Relaxed point defects in NiPd2Sc3 (P4/mmm)

Each is one defect in a periodic cell, named by the atoms that it adds and removes. Nearby atoms may have rearranged, and its site needn't be the most stable one. Unless it was free, the lattice is the bulk crystal's, which may come from another functional.

One Ni vacancy (Ni8Pd18Sc27), relaxed in r2SCAN:
53
Lattice="9.7044 0 0 0 9.7044 0 0 0 9.8159" pbc="T T T"
Ni 3.304 0 0
Ni 6.4 0 0
Ni 3.231 3.231 0
Ni 6.473 3.231 0
Ni 0 3.304 0
Ni 0 6.4 0
Ni 3.231 6.473 0
Ni 6.473 6.473 0
Sc 1.612 1.612 1.535
Sc 4.852 1.621 1.548
Sc 8.092 1.612 1.535
Sc 1.621 4.852 1.548
Sc 4.852 4.852 1.547
Sc 8.084 4.852 1.548
Sc 1.612 8.092 1.535
Sc 4.852 8.084 1.548
Sc 8.092 8.092 1.535
Pd 3.228 0 3.232
Pd 6.476 0 3.232
Pd 0 3.228 3.232
Pd 3.227 3.227 3.232
Pd 6.477 3.227 3.232
Pd 0 6.476 3.232
Pd 3.227 6.477 3.232
Pd 6.477 6.477 3.232
Pd 0 0 3.283
Sc 1.622 1.622 4.908
Sc 4.852 1.617 4.908
Sc 8.083 1.622 4.908
Sc 1.617 4.852 4.908
Sc 4.852 4.852 4.908
Sc 8.088 4.852 4.908
Sc 1.622 8.083 4.908
Sc 4.852 8.088 4.908
Sc 8.083 8.083 4.908
Pd 0 0 6.533
Pd 3.228 0 6.584
Pd 6.476 0 6.584
Pd 0 3.228 6.584
Pd 3.227 3.227 6.584
Pd 6.477 3.227 6.584
Pd 0 6.476 6.584
Pd 3.227 6.477 6.584
Pd 6.477 6.477 6.584
Sc 1.612 1.612 8.281
Sc 4.852 1.621 8.268
Sc 8.092 1.612 8.281
Sc 1.621 4.852 8.268
Sc 4.852 4.852 8.269
Sc 8.084 4.852 8.268
Sc 1.612 8.092 8.281
Sc 4.852 8.084 8.268
Sc 8.092 8.092 8.281
